Relaxed point defects in ScAlCO (P63mc)

Each is one defect in a periodic cell, named by the atoms that it adds and removes. Nearby atoms may have rearranged, and its site needn't be the most stable one. Unless it was free, the lattice is the bulk crystal's, which may come from another functional.

Al in place of one C atom (Al19C17O18Sc18, charge -1), relaxed in r2SCAN:
72
Lattice="9.7338 0 0 4.8669 8.4297 0 0 0 10.1772" pbc="T T T"
Sc 3.257 1.863 0.044
Sc 6.465 1.863 0.041
Sc 8.098 4.695 0.042
Sc 11.358 4.694 0.043
Sc 6.497 7.472 0.042
Sc 12.96 7.475 0.042
C 1.622 0.938 1.369
C 4.869 0.934 1.417
C 8.114 0.937 1.374
C 3.252 3.75 1.434
C 6.486 3.75 1.434
C 9.736 3.746 1.368
C 4.869 6.55 1.433
C 8.117 6.557 1.42
C 11.355 6.557 1.418
Al 9.734 0.035 2.173
Al 4.868 2.82 2.208
Al 8.142 2.792 2.172
Al 11.326 2.792 2.176
Al 3.254 5.615 2.207
Al 6.481 5.614 2.208
Al 9.734 5.62 2.201
Al 8.112 8.428 2.201
Al 11.354 8.428 2.201
O 3.253 -0.001 3.978
O 1.628 2.81 3.97
O 4.865 2.81 3.986
O 8.105 2.814 3.966
O 3.244 5.617 3.986
O 6.494 5.622 3.985
O 9.738 5.627 3.979
O 4.869 8.422 3.966
O 11.338 8.419 3.98
Sc 3.256 3.755 5.029
Sc 6.487 3.754 5.033
Sc 4.87 6.554 5.033
Sc 1.652 0.926 5.08
Sc 4.874 0.938 5.098
Sc 8.097 0.93 5.066
Sc 9.737 3.78 5.077
Sc 8.116 6.562 5.1
Sc 11.359 6.564 5.099
C 3.308 1.87 6.474
C 6.423 1.882 6.464
C 4.864 4.68 6.48
C 8.072 4.736 6.477
C 11.387 4.737 6.476
C 6.517 7.429 6.477
C 12.956 7.43 6.466
C 9.736 7.492 6.507
Al 9.732 1.873 6.857
Al 3.237 0.003 7.292
Al 6.502 0.006 7.288
Al 4.865 2.811 7.277
Al 3.246 5.617 7.277
Al 6.485 5.616 7.277
Al 9.734 5.61 7.293
Al 1.939 2.993 7.372
Al 7.793 2.996 7.371
Al 4.871 8.061 7.37
O 3.241 0 9.084
O 6.497 0.003 9.081
O 4.869 2.813 9.077
O 1.817 2.92 9.149
O 3.25 5.619 9.077
O 6.485 5.616 9.078
O 9.733 5.615 9.085
O 7.923 2.914 9.151
O 4.866 8.215 9.15
Sc 9.729 1.866 9.877
Sc 4.86 4.678 10.168
Sc 9.728 7.487 10.161

O in place of one C atom (Al40C39O41Sc40, charge +2), relaxed in r2SCAN:
160
Lattice="6.4892 -11.2396 0 -8.1115 -2.8099 -10.1772 8.1115 -2.8099 -10.1772" pbc="T T T"
Al 4.873 -14.052 -18.151
Al 3.248 -11.236 -18.153
Al 1.627 -8.428 -18.153
Al 0.001 -5.612 -18.151
O 3.26 -11.239 -16.356
O 6.491 -11.224 -16.373
O 1.633 -8.419 -16.355
O 4.87 -8.429 -16.358
O 3.262 -5.627 -16.373
O 4.917 -14.078 -16.334
O 8.066 -14.077 -16.335
O 0.003 -5.565 -16.334
Sc 6.49 -12.99 -15.379
Sc -1.731 -4.748 -15.379
Sc 1.731 -4.745 -15.378
Sc 3.238 -13.11 -15.299
Sc 1.621 -10.305 -15.281
Sc 4.86 -10.272 -15.267
Sc 0.001 -7.502 -15.299
Sc 3.269 -7.516 -15.266
C 3.287 -14.996 -13.877
C 9.691 -14.995 -13.875
C 1.633 -12.177 -13.868
C 4.896 -12.208 -13.876
C 8.081 -12.212 -13.875
C 0.004 -9.357 -13.87
C 3.252 -9.363 -13.863
C 6.489 -9.369 -13.858
C 4.867 -6.555 -13.857
C -1.608 -6.516 -13.877
C 1.611 -6.517 -13.877
O 6.49 -14.989 -13.655
Al 1.631 -14.044 -13.066
Al 4.826 -14.027 -13.054
Al 8.152 -14.028 -13.053
Al 11.349 -14.044 -13.063
Al 9.73 -11.252 -13.062
Al 0.002 -11.237 -13.064
Al 3.246 -11.246 -13.066
Al 6.489 -11.241 -13.06
Al -1.614 -8.425 -13.068
Al 1.618 -8.426 -13.067
Al 4.875 -8.425 -13.052
Al 8.109 -8.426 -13.051
Al 0.001 -5.667 -13.055
Al -3.245 -5.623 -13.064
Al 3.245 -5.619 -13.061
Al 6.493 -5.622 -13.052
O 4.899 -14.066 -11.292
O 8.08 -14.067 -11.29
O 11.346 -14.051 -11.275
O 1.632 -14.05 -11.277
O 0.003 -11.238 -11.272
O 3.253 -11.243 -11.277
O 6.49 -11.243 -11.273
O 9.725 -11.248 -11.273
O -1.619 -8.421 -11.279
O 1.623 -8.421 -11.278
O 4.867 -8.43 -11.265
O 8.112 -8.429 -11.263
O -3.241 -5.618 -11.276
O 0.002 -5.583 -11.292
O 3.241 -5.619 -11.274
O 6.492 -5.618 -11.263
Sc -1.622 -12.175 -10.184
Sc 1.628 -12.172 -10.184
Sc 4.873 -12.17 -10.172
Sc 8.106 -12.172 -10.171
Sc 11.352 -12.174 -10.182
Sc -3.247 -9.363 -10.184
Sc 0.004 -9.361 -10.185
Sc 3.249 -9.363 -10.177
Sc 6.49 -9.365 -10.175
Sc 9.73 -9.366 -10.173
Sc -4.868 -6.557 -10.183
Sc -1.625 -6.55 -10.182
Sc 1.628 -6.554 -10.174
Sc 4.868 -6.556 -10.178
Sc 8.111 -6.558 -10.17
Sc 3.241 -3.752 -10.179
Sc -6.488 -3.747 -10.183
Sc -3.241 -3.75 -10.182
Sc 6.489 -3.747 -10.181
Sc 0.001 -3.744 -10.139
C 0.004 -13.112 -8.761
C 3.25 -13.113 -8.779
C 6.489 -13.112 -8.765
C 9.728 -13.114 -8.777
C 12.975 -13.113 -8.759
C -1.621 -10.299 -8.762
C 1.619 -10.304 -8.76
C 4.867 -10.303 -8.768
C 8.111 -10.304 -8.767
C 11.359 -10.305 -8.756
C -3.244 -7.488 -8.777
C 0.002 -7.488 -8.78
C 3.243 -7.493 -8.77
C 6.489 -7.492 -8.765
C 9.736 -7.492 -8.765
C -4.863 -4.684 -8.777
C -1.622 -4.683 -8.769
C 1.622 -4.684 -8.767
C 4.863 -4.685 -8.774
C 8.112 -4.677 -8.755
Al -0.005 -11.242 -7.976
Al 3.246 -11.241 -7.976
Al 6.489 -11.238 -7.97
Al 9.732 -11.243 -7.974
Al -1.622 -8.416 -8.002
Al 1.621 -8.427 -7.978
Al 4.866 -8.429 -7.973
Al 8.112 -8.429 -7.972
Al -3.244 -5.619 -7.979
Al -0.001 -5.622 -7.974
Al 3.243 -5.622 -7.974
Al 6.485 -5.619 -7.974
Al -4.855 -2.815 -8.001
Al -1.625 -2.809 -7.973
Al 1.624 -2.81 -7.972
Al 4.855 -2.817 -7.998
O 9.74 -11.251 -6.177
O 3.24 -11.249 -6.179
O 6.489 -11.242 -6.176
O 1.611 -8.431 -6.18
O 4.863 -8.43 -6.179
O 8.116 -8.43 -6.178
O -0.001 -5.622 -6.179
O 3.24 -5.623 -6.178
O 6.484 -5.61 -6.177
O -1.622 -2.811 -6.178
O 1.622 -2.813 -6.178
O 4.85 -2.82 -6.194
Sc 1.629 -10.302 -5.12
Sc 4.871 -10.3 -5.098
Sc 8.109 -10.302 -5.099
Sc 0.015 -7.457 -5.085
Sc 3.24 -7.503 -5.098
Sc 6.489 -7.498 -5.101
Sc -1.613 -4.679 -5.085
Sc 1.617 -4.682 -5.089
Sc 4.838 -4.72 -5.089
Sc -3.203 -1.877 -5.084
Sc 0 -1.875 -5.092
Sc 3.203 -1.88 -5.085
C 4.859 -12.178 -3.681
C 8.119 -12.179 -3.682
C 3.236 -9.369 -3.688
C 6.49 -9.365 -3.685
C 1.611 -6.568 -3.682
C 4.867 -6.548 -3.684
C 3.241 -3.751 -3.681
C -0.001 -3.747 -3.68
Al 6.49 -11.234 -2.881
Al 4.869 -8.428 -2.884
Al 3.237 -5.627 -2.878
Al 1.618 -2.814 -2.875
O 6.489 -11.237 -1.09
O 4.866 -8.43 -1.092
O 3.241 -5.626 -1.089
O 1.619 -2.808 -1.087

C in place of one O atom (Al40C41O39Sc40, charge -2), relaxed in r2SCAN:
160
Lattice="6.4892 -11.2396 0 -8.1115 -2.8099 -10.1772 8.1115 -2.8099 -10.1772" pbc="T T T"
Al 4.867 -14.056 -18.155
Al 3.24 -11.243 -18.15
Al 1.615 -8.428 -18.157
Al -0.001 -5.622 -18.148
O 4.834 -13.997 -16.372
O 8.143 -13.995 -16.372
O 3.238 -11.245 -16.36
O 6.49 -11.238 -16.363
O 1.651 -8.489 -16.373
O 4.869 -8.433 -16.364
O 3.307 -5.623 -16.373
C -0.001 -5.623 -16.287
Sc 6.486 -13.144 -15.266
Sc 4.857 -10.311 -15.274
Sc -0.001 -7.456 -15.337
Sc 3.217 -7.482 -15.267
Sc -1.589 -4.705 -15.338
Sc 1.585 -4.705 -15.339
Sc 3.244 -13.124 -15.249
Sc 1.614 -10.299 -15.249
C 4.863 -12.176 -13.859
C 8.115 -12.171 -13.861
C 3.243 -9.372 -13.858
C 6.486 -9.369 -13.866
C 4.87 -6.558 -13.863
C 3.221 -14.978 -13.831
C 6.489 -14.958 -13.818
C 9.757 -14.973 -13.834
C 1.614 -12.182 -13.849
C -0.003 -9.394 -13.829
C -1.648 -6.572 -13.817
C 1.646 -6.572 -13.817
Al 1.617 -14.053 -13.058
Al 4.864 -14.063 -13.064
Al 8.114 -14.061 -13.066
Al 11.36 -14.047 -13.062
Al -0.003 -11.244 -13.057
Al 3.244 -11.24 -13.066
Al 6.488 -11.246 -13.071
Al 9.734 -11.236 -13.072
Al -1.612 -8.425 -13.063
Al 1.609 -8.426 -13.063
Al 4.86 -8.429 -13.072
Al 8.11 -8.434 -13.076
Al -3.236 -5.614 -13.064
Al 0 -5.62 -13.1
Al 3.235 -5.613 -13.066
Al 6.486 -5.624 -13.072
O 1.619 -14.05 -11.269
O 4.857 -14.042 -11.263
O 8.119 -14.041 -11.265
O 11.358 -14.045 -11.273
O -0.001 -11.243 -11.268
O 3.251 -11.236 -11.274
O 6.488 -11.24 -11.276
O 9.727 -11.233 -11.28
O -1.627 -8.442 -11.262
O 1.625 -8.442 -11.262
O 4.867 -8.432 -11.277
O 8.109 -8.441 -11.284
O -3.258 -5.619 -11.263
O -0.001 -5.621 -11.281
O 3.256 -5.617 -11.265
O 6.482 -5.629 -11.283
Sc -1.624 -12.185 -10.18
Sc 1.615 -12.18 -10.185
Sc 4.863 -12.176 -10.182
Sc 8.114 -12.175 -10.185
Sc 11.362 -12.176 -10.189
Sc -3.246 -9.368 -10.179
Sc -0.001 -9.372 -10.184
Sc 3.242 -9.369 -10.182
Sc 6.489 -9.364 -10.185
Sc 9.734 -9.364 -10.183
Sc -4.871 -6.556 -10.18
Sc -1.623 -6.556 -10.201
Sc 1.622 -6.555 -10.203
Sc 4.869 -6.555 -10.184
Sc 8.111 -6.553 -10.192
Sc -6.498 -3.744 -10.18
Sc -3.251 -3.744 -10.185
Sc 0 -3.747 -10.203
Sc 3.25 -3.742 -10.188
Sc 6.497 -3.742 -10.182
C 0.014 -13.105 -8.819
C 3.246 -13.113 -8.778
C 6.488 -13.113 -8.776
C 9.731 -13.111 -8.781
C 12.962 -13.104 -8.822
C -1.624 -10.305 -8.773
C 1.624 -10.301 -8.777
C 4.867 -10.303 -8.772
C 8.11 -10.303 -8.774
C 11.352 -10.301 -8.78
C -3.246 -7.494 -8.771
C -0.001 -7.493 -8.777
C 3.245 -7.492 -8.775
C 6.488 -7.498 -8.783
C 9.732 -7.497 -8.782
C -4.871 -4.685 -8.774
C -1.623 -4.684 -8.778
C 1.622 -4.683 -8.779
C 4.869 -4.682 -8.777
C 8.11 -4.704 -8.825
Al -0.003 -11.246 -7.978
Al 3.241 -11.242 -7.977
Al 6.489 -11.241 -7.978
Al 9.735 -11.241 -7.977
Al -1.623 -8.432 -7.976
Al 1.622 -8.429 -7.978
Al 4.869 -8.43 -7.976
Al 8.111 -8.429 -7.977
Al -3.247 -5.62 -7.977
Al -0.001 -5.62 -7.985
Al 3.245 -5.618 -7.98
Al 6.493 -5.617 -7.982
Al -4.874 -2.81 -7.979
Al -1.623 -2.811 -7.979
Al 1.622 -2.81 -7.981
Al 4.872 -2.808 -7.981
O 3.249 -11.239 -6.185
O 6.49 -11.241 -6.187
O 9.73 -11.239 -6.185
O 1.628 -8.426 -6.187
O 4.868 -8.437 -6.186
O 8.111 -8.436 -6.185
O 6.458 -5.679 -6.198
O 0.001 -5.621 -6.192
O 3.243 -5.621 -6.189
O -1.615 -2.811 -6.188
O 1.617 -2.81 -6.189
O 4.804 -2.812 -6.198
Sc 1.62 -10.315 -5.077
Sc 4.868 -10.302 -5.086
Sc 8.113 -10.304 -5.082
Sc -0.002 -7.502 -5.099
Sc 3.252 -7.49 -5.095
Sc 6.5 -7.484 -5.074
Sc -1.631 -4.685 -5.099
Sc 1.629 -4.682 -5.099
Sc 4.894 -4.67 -5.089
Sc -3.258 -1.872 -5.077
Sc -0.001 -1.875 -5.091
Sc 3.257 -1.872 -5.075
C 4.872 -12.177 -3.681
C 8.103 -12.179 -3.68
C 3.251 -9.36 -3.681
C 6.486 -9.376 -3.678
C 1.625 -6.554 -3.69
C 4.866 -6.558 -3.684
C -0.001 -3.75 -3.687
C 3.24 -3.747 -3.686
Al 6.487 -11.245 -2.891
Al 4.868 -8.424 -2.891
Al 3.251 -5.615 -2.894
Al 1.623 -2.815 -2.894
O 6.488 -11.241 -1.102
O 4.866 -8.418 -1.101
O 3.244 -5.62 -1.099
O 1.628 -2.82 -1.104

One Sc vacancy (Al40C40O40Sc39, charge -3), relaxed in r2SCAN:
159
Lattice="6.4892 -11.2396 0 -8.1115 -2.8099 -10.1772 8.1115 -2.8099 -10.1772" pbc="T T T"
Al 4.952 -14.096 -18.188
Al 3.269 -11.24 -18.152
Al 1.632 -8.407 -18.153
Al 0.001 -5.523 -18.187
O 4.869 -14.049 -16.357
O 8.113 -14.05 -16.355
O 3.258 -11.228 -16.353
O 1.638 -8.425 -16.354
O 0.001 -5.619 -16.356
O 6.494 -11.182 -16.314
O 4.879 -8.423 -16.341
O 3.291 -5.648 -16.319
Sc 3.25 -13.114 -15.287
Sc 6.489 -13.109 -15.309
Sc 1.62 -10.305 -15.268
Sc 0.001 -7.49 -15.289
Sc -1.627 -4.686 -15.31
Sc 1.625 -4.686 -15.309
Sc 4.866 -10.298 -15.246
Sc 3.248 -7.497 -15.248
C 3.246 -14.984 -13.863
C 6.49 -14.985 -13.875
C 9.734 -14.985 -13.861
C 1.629 -12.18 -13.887
C 4.869 -12.175 -13.861
C 8.113 -12.175 -13.86
C -0.001 -9.359 -13.888
C -1.621 -6.556 -13.864
C 1.622 -6.555 -13.863
C 3.242 -9.368 -13.842
C 6.491 -9.362 -13.832
C 4.87 -6.557 -13.839
Al 4.873 -14.051 -13.074
Al 8.108 -14.051 -13.073
Al 1.625 -14.044 -13.064
Al 11.355 -14.044 -13.062
Al 0.008 -11.234 -13.053
Al 3.238 -11.249 -13.053
Al 6.491 -11.249 -13.053
Al 9.742 -11.249 -13.051
Al -1.617 -8.429 -13.065
Al 1.61 -8.429 -13.055
Al -3.236 -5.614 -13.063
Al -0.001 -5.613 -13.074
Al 3.237 -5.613 -13.058
Al 4.865 -8.428 -13.042
Al 8.115 -8.426 -13.042
Al 6.49 -5.609 -13.041
O 4.87 -14.051 -11.279
O 8.109 -14.052 -11.279
O 1.617 -14.042 -11.275
O 11.363 -14.043 -11.273
O 3.265 -11.248 -11.268
O 6.49 -11.242 -11.264
O 9.715 -11.245 -11.266
O 0.217 -11.112 -11.328
O -1.619 -8.437 -11.276
O 1.623 -8.406 -11.269
O 4.863 -8.431 -11.257
O 8.115 -8.426 -11.258
O -3.234 -5.613 -11.273
O -0.003 -5.616 -11.279
O 3.239 -5.615 -11.268
O 6.475 -5.634 -11.259
Sc 1.524 -12.173 -10.156
Sc 4.848 -12.181 -10.167
Sc 8.134 -12.18 -10.167
Sc 11.456 -12.172 -10.157
Sc -0.049 -9.452 -10.157
Sc -3.196 -9.445 -10.156
Sc 3.216 -9.377 -10.182
Sc 6.492 -9.362 -10.172
Sc 9.767 -9.37 -10.18
Sc -1.623 -6.569 -10.156
Sc 1.604 -6.571 -10.166
Sc -4.852 -6.546 -10.16
Sc 4.869 -6.534 -10.166
Sc 8.122 -6.523 -10.177
Sc -6.534 -3.662 -10.155
Sc -3.257 -3.737 -10.157
Sc -0.001 -3.746 -10.171
Sc 3.256 -3.739 -10.159
Sc 6.543 -3.659 -10.158
C 3.269 -13.122 -8.753
C 6.491 -13.114 -8.759
C 9.711 -13.122 -8.755
C 1.611 -10.31 -8.75
C 4.863 -10.305 -8.763
C 8.117 -10.302 -8.763
C 11.368 -10.304 -8.75
C -3.236 -7.467 -8.751
C 0.003 -7.463 -8.752
C 3.23 -7.504 -8.759
C 6.488 -7.488 -8.762
C 9.741 -7.487 -8.757
C -4.843 -4.686 -8.752
C -1.614 -4.676 -8.759
C 1.618 -4.676 -8.762
C 4.839 -4.701 -8.754
C 0.075 -13.153 -8.67
C 12.902 -13.155 -8.672
C -1.62 -10.213 -8.666
C 8.113 -4.671 -8.75
Al -0.084 -11.288 -8.01
Al 3.226 -11.251 -7.977
Al 6.49 -11.24 -7.976
Al 9.754 -11.248 -7.977
Al 1.599 -8.442 -7.974
Al 4.859 -8.432 -7.979
Al 8.12 -8.424 -7.981
Al -3.239 -5.614 -7.964
Al 0.004 -5.609 -7.965
Al 3.23 -5.631 -7.971
Al 6.487 -5.599 -7.978
Al -1.613 -2.808 -7.968
Al 1.617 -2.808 -7.969
Al -1.62 -8.393 -7.939
Al -4.837 -2.824 -7.942
Al 4.836 -2.827 -7.945
O 3.247 -11.248 -6.18
O 6.491 -11.241 -6.181
O 9.735 -11.246 -6.181
O 1.613 -8.422 -6.174
O 4.866 -8.432 -6.183
O 8.113 -8.43 -6.185
O 0.004 -5.607 -6.165
O 3.228 -5.623 -6.174
O 6.483 -5.617 -6.182
O -1.612 -2.82 -6.171
O 1.615 -2.819 -6.172
O 4.824 -2.836 -6.147
Sc 1.617 -10.306 -5.108
Sc 4.866 -10.304 -5.083
Sc 8.115 -10.303 -5.085
Sc 0.003 -7.487 -5.068
Sc 3.247 -7.498 -5.084
Sc 6.49 -7.492 -5.087
Sc -1.621 -4.681 -5.069
Sc 1.625 -4.681 -5.068
Sc 4.86 -4.691 -5.083
Sc -3.236 -1.875 -5.079
Sc 0.001 -1.868 -5.079
Sc 3.237 -1.875 -5.081
C 4.863 -12.175 -3.699
C 8.118 -12.175 -3.701
C 3.241 -9.371 -3.707
C 6.491 -9.365 -3.673
C 1.627 -6.556 -3.663
C 4.869 -6.551 -3.703
C 0.002 -3.741 -3.662
C 3.243 -3.746 -3.669
Al 6.491 -11.242 -2.868
Al 4.863 -8.425 -2.871
Al 3.255 -5.622 -2.866
Al 1.627 -2.799 -2.864
O 6.491 -11.485 -1.144
O 4.656 -8.304 -1.146
O 3.247 -5.597 -1.083
O 1.641 -2.819 -1.082
